Relaxed structures: F-43m ZnSe(111)A on P-3m1 La2O2S(0001)

4 cells of ZnSe(111)A on 4 of La2O2S(0001), with [01-1] along [11-20]; the film is strained by +1.3% and +1.3% in the plane and −0.7% along its normal. The learned potential PET-MAD placed the film on the substrate, for up to three pairs of terminations. DFT then relaxed up to 6 Å on each side of the interface, with the rest of the substrate held and the rest of the film rigid, and the same atoms of each slab alone.

The interface (24 La, 24 O, 12 S, 28 Se and 28 Zn atoms), relaxed in r2SCAN+rVV10:
116
Lattice="8.0848 0 0 -4.0424 7.0017 0 0 0 56" pbc="T T F"
O -0.005 2.33 7.133
O 4.037 2.33 7.133
O -2.026 5.831 7.133
O 2.016 5.831 7.133
La 2.015 1.164 7.701
La 6.057 1.164 7.701
La -0.006 4.665 7.701
La 4.036 4.665 7.701
S 4.037 0.001 9.669
S 8.08 0.001 9.669
S 2.016 3.501 9.669
S 6.059 3.501 9.669
La -0.007 2.331 11.626
La 4.035 2.331 11.626
La -2.028 5.832 11.626
La 2.014 5.832 11.626
O 2.021 1.167 12.258
O 6.064 1.167 12.258
O 0 4.668 12.258
O 4.042 4.668 12.258
O 0 2.334 14.038
O 4.042 2.334 14.038
O -2.021 5.835 14.038
O 2.021 5.835 14.038
La 2.021 1.167 14.673
La 6.064 1.167 14.673
La 0 4.668 14.673
La 4.042 4.668 14.673
S 0 0 16.614
S 4.042 0 16.614
S -2.021 3.501 16.614
S 2.021 3.501 16.614
La 0 2.334 18.555
La 4.042 2.334 18.555
La -2.021 5.835 18.555
La 2.021 5.835 18.555
O 2.021 1.167 19.19
O 6.064 1.167 19.19
O 0 4.668 19.19
O 4.042 4.668 19.19
O 0 2.334 20.97
O 4.042 2.334 20.97
O -2.021 5.835 20.97
O 2.021 5.835 20.97
La 2.021 1.167 21.606
La 6.062 1.167 21.606
La -0.001 4.668 21.606
La 4.042 4.668 21.607
S -0.001 0.028 23.542
S -1.996 3.484 23.542
S 1.995 3.485 23.542
S 0 7 23.565
La -0.001 2.331 25.492
La 4.042 2.381 25.495
La -2.063 5.808 25.493
La 2.065 5.806 25.494
O 4.044 4.665 25.81
O 2.004 1.174 26.093
O 6.079 1.172 26.094
O 0.001 4.646 26.094
Zn 2.113 1.111 28.124
Zn 5.961 1.104 28.124
Zn -0.001 4.78 28.124
Se 4.038 2.47 28.645
Se -2.143 5.766 28.645
Se 2.149 5.756 28.643
Se -0.005 2.332 28.708
Zn 4.035 2.322 31.08
Zn -2.021 5.834 31.081
Zn 2.011 5.832 31.078
Zn -0.007 2.33 31.183
Se 2.025 3.5 31.886
Se 6.049 3.501 31.886
Se -0.003 6.995 31.877
Se 4.038 6.987 31.886
Zn 2.011 3.499 34.329
Zn 6.053 3.499 34.329
Zn -0.01 7 34.329
Zn 4.032 7 34.329
Se 2.011 1.165 35.119
Se 6.053 1.165 35.119
Se -0.01 4.666 35.119
Se 4.032 4.666 35.119
Zn 2.011 1.165 37.567
Zn 6.053 1.165 37.567
Zn -0.01 4.666 37.567
Zn 4.032 4.666 37.567
Se -0.01 2.332 38.356
Se 4.032 2.332 38.356
Se -2.031 5.833 38.356
Se 2.011 5.833 38.356
Zn -0.01 2.332 40.804
Zn 4.032 2.332 40.804
Zn -2.031 5.833 40.804
Zn 2.011 5.833 40.804
Se 2.011 3.499 41.594
Se 6.053 3.499 41.594
Se -0.01 7 41.594
Se 4.032 7 41.594
Zn 2.011 3.499 44.042
Zn 6.053 3.499 44.042
Zn -0.01 7 44.042
Zn 4.032 7 44.042
Se 2.009 1.169 44.778
Se 6.057 1.166 44.782
Se -0.01 4.662 44.778
Se 4.032 4.664 44.932
Zn 1.864 1.254 47.206
Zn 6.2 1.257 47.21
Zn -0.005 4.504 47.205
Zn 4.03 4.664 47.421
Se 4.033 2.259 48.121
Se -1.97 5.874 48.1
Se 1.948 5.876 48.113
Se -0.008 2.338 48.231
Zn -0.015 6.999 48.882

The strained slab of F-43m ZnSe(111)A alone (28 Se and 28 Zn atoms), relaxed in r2SCAN+rVV10:
56
Lattice="8.0848 0 0 -4.0424 7.0017 0 0 0 33.6" pbc="T T F"
Zn 2.159 1.07 6.629
Zn 5.919 1.077 6.631
Zn -0.011 4.819 6.634
Se -0.004 2.321 6.737
Se 4.036 2.497 6.696
Se -2.184 5.734 6.694
Se 2.162 5.737 6.696
Zn 4.038 2.33 9.144
Zn -2.037 5.816 9.143
Zn 2.025 5.816 9.145
Zn -0.004 2.321 9.225
Se 2.019 3.488 9.979
Se 6.055 3.488 9.979
Se -0.007 6.987 9.966
Se 4.036 6.983 9.979
Zn 2.016 3.486 12.418
Zn 6.059 3.486 12.418
Zn -0.005 6.987 12.418
Zn 4.038 6.987 12.418
Se 2.017 1.152 13.208
Se 6.059 1.152 13.208
Se -0.005 4.653 13.208
Se 4.038 4.653 13.208
Zn 2.016 1.152 15.656
Zn 6.059 1.152 15.656
Zn -0.005 4.653 15.656
Zn 4.038 4.653 15.656
Se -0.005 2.319 16.445
Se 4.038 2.319 16.445
Se -2.026 5.82 16.445
Se 2.016 5.82 16.445
Zn -0.005 2.319 18.893
Zn 4.038 2.319 18.893
Zn -2.026 5.82 18.893
Zn 2.016 5.82 18.893
Se 2.016 3.486 19.683
Se 6.059 3.486 19.683
Se -0.005 6.987 19.683
Se 4.038 6.987 19.683
Zn 2.016 3.486 22.131
Zn 6.059 3.486 22.131
Zn -0.005 6.987 22.131
Zn 4.038 6.987 22.131
Se 2.014 1.156 22.867
Se 6.062 1.153 22.87
Se -0.005 4.649 22.867
Se 4.037 4.651 23.021
Zn 1.87 1.241 25.295
Zn 6.205 1.244 25.299
Zn 0 4.491 25.294
Zn 4.036 4.651 25.51
Se 4.039 2.246 26.21
Se -1.965 5.861 26.189
Se 1.954 5.863 26.202
Se -0.002 2.325 26.32
Zn -0.009 6.986 26.971

The interface (24 La, 24 O, 12 S, 28 Se and 28 Zn atoms), relaxed in r2SCAN+rVV10:
116
Lattice="8.0848 0 0 -4.0424 7.0017 0 0 0 56" pbc="T T F"
O -0.005 2.33 6.506
O 4.037 2.33 6.506
O -2.026 5.831 6.506
O 2.016 5.831 6.506
La 2.015 1.164 7.074
La 6.057 1.164 7.074
La -0.006 4.665 7.074
La 4.036 4.665 7.074
S 4.037 0.001 9.042
S 8.08 0.001 9.042
S 2.016 3.501 9.042
S 6.059 3.501 9.042
La -0.007 2.331 10.999
La 4.035 2.331 10.999
La -2.028 5.832 10.999
La 2.014 5.832 10.999
O 2.021 1.167 11.631
O 6.064 1.167 11.631
O 0 4.668 11.631
O 4.042 4.668 11.631
O 0 2.334 13.411
O 4.042 2.334 13.411
O -2.021 5.835 13.411
O 2.021 5.835 13.411
La 2.021 1.167 14.046
La 6.064 1.167 14.046
La 0 4.668 14.046
La 4.042 4.668 14.046
S 0 0 15.987
S 4.042 0 15.987
S -2.021 3.501 15.987
S 2.021 3.501 15.987
La 0 2.334 17.928
La 4.042 2.334 17.928
La -2.021 5.835 17.928
La 2.021 5.835 17.928
O 2.021 1.167 18.563
O 6.064 1.167 18.563
O 0 4.668 18.563
O 4.042 4.668 18.563
O 0 2.334 20.343
O 4.042 2.334 20.343
O -2.021 5.835 20.343
O 2.021 5.835 20.343
La 2.022 1.167 20.982
La 6.062 1.167 20.982
La -0.001 4.67 20.982
La 4.042 4.668 20.98
S 4.042 0 22.94
S 2.048 3.516 22.914
S 6.037 3.516 22.914
S 4.042 6.971 22.914
La 0.001 2.333 24.797
La 4.044 2.32 24.894
La -2.009 5.84 24.894
La 2.011 5.841 24.893
O 1.97 1.196 25.4
O 6.115 1.197 25.399
O 0 4.607 25.398
O 4.042 4.668 25.516
Se 0.001 6.999 27.474
Zn 4.047 2.084 28.965
Zn -1.805 5.95 28.965
Zn 1.808 5.953 28.962
Se 4.041 4.665 29.485
Zn 0.011 2.323 29.832
Se 6.08 1.17 30.047
Se 0.002 4.645 30.047
Se 2.02 1.163 30.058
Zn 4.052 4.658 32.107
Zn 2.022 1.162 32.48
Zn 6.079 1.162 32.472
Zn 0.008 4.65 32.472
Se -2.015 3.492 33.173
Se 2.028 3.492 33.173
Se -4.036 6.993 33.173
Se 0.006 6.993 33.173
Zn -2.015 3.492 35.62
Zn 2.028 3.492 35.62
Zn -4.036 6.993 35.62
Zn 0.006 6.993 35.62
Se 0.007 2.325 36.41
Se 4.049 2.325 36.41
Se -2.015 5.826 36.41
Se 2.028 5.826 36.41
Zn 0.007 2.325 38.858
Zn 4.049 2.325 38.858
Zn -2.015 5.826 38.858
Zn 2.028 5.826 38.858
Se 2.028 1.158 39.648
Se 6.07 1.158 39.648
Se 0.007 4.659 39.648
Se 4.049 4.659 39.648
Zn 2.028 1.159 42.096
Zn 6.07 1.159 42.096
Zn 0.006 4.659 42.096
Zn 4.049 4.659 42.096
Se -2.015 3.492 42.885
Se 2.028 3.492 42.885
Se -4.036 6.993 42.885
Se 0.006 6.993 42.885
Zn 0.007 0.014 45.337
Zn -1.994 3.485 45.336
Zn 2.013 3.487 45.336
Zn 0.007 6.996 45.323
Se 0.011 2.328 46.1
Se 4.051 2.345 46.128
Se -2.028 5.82 46.129
Se 2.043 5.821 46.129
Zn 4.056 1.822 48.504
Zn -1.569 6.084 48.504
Zn 1.598 6.082 48.507
Zn 0.014 2.334 48.557
Se 2 1.182 49.505
Se 6.113 1.181 49.504
Se 0.014 4.629 49.51

The strained slab of F-43m ZnSe(111)A alone (28 Se and 28 Zn atoms), relaxed in r2SCAN+rVV10:
56
Lattice="8.0848 0 0 -4.0424 7.0017 0 0 0 35.84" pbc="T T F"
Se 0.007 6.996 6.885
Zn 4.051 2.048 8.399
Zn -1.77 5.968 8.396
Zn 1.78 5.968 8.398
Se 4.047 4.657 8.935
Zn 0.007 2.325 9.294
Se 2.013 1.166 9.502
Se 6.085 1.166 9.505
Se 0.004 4.642 9.504
Zn 4.05 4.655 11.553
Zn 2.023 1.158 11.924
Zn 6.08 1.158 11.927
Zn 0.009 4.648 11.925
Se -2.013 3.488 12.618
Se 2.03 3.488 12.618
Se -4.034 6.988 12.618
Se 0.008 6.988 12.618
Zn -2.013 3.488 15.066
Zn 2.03 3.488 15.066
Zn -4.034 6.989 15.066
Zn 0.008 6.989 15.066
Se 0.008 2.321 15.855
Se 4.051 2.321 15.855
Se -2.013 5.822 15.855
Se 2.03 5.822 15.855
Zn 0.008 2.321 18.303
Zn 4.051 2.321 18.303
Zn -2.013 5.822 18.303
Zn 2.03 5.822 18.303
Se 2.03 1.154 19.093
Se 6.072 1.154 19.093
Se 0.008 4.654 19.093
Se 4.051 4.654 19.093
Zn 2.03 1.154 21.541
Zn 6.072 1.154 21.541
Zn 0.008 4.655 21.541
Zn 4.051 4.655 21.541
Se -2.013 3.488 22.33
Se 2.03 3.488 22.33
Se -4.034 6.988 22.33
Se 0.008 6.988 22.33
Zn 0.009 0.01 24.782
Zn -1.992 3.48 24.781
Zn 2.015 3.482 24.781
Zn 0.009 6.992 24.768
Se 0.013 2.323 25.545
Se 4.053 2.34 25.573
Se -2.026 5.815 25.574
Se 2.045 5.817 25.575
Zn 4.058 1.817 27.95
Zn -1.568 6.079 27.949
Zn 0.016 2.33 28.002
Zn 1.6 6.078 27.952
Se 6.115 1.177 28.95
Se 2.002 1.178 28.95
Se 0.016 4.624 28.955
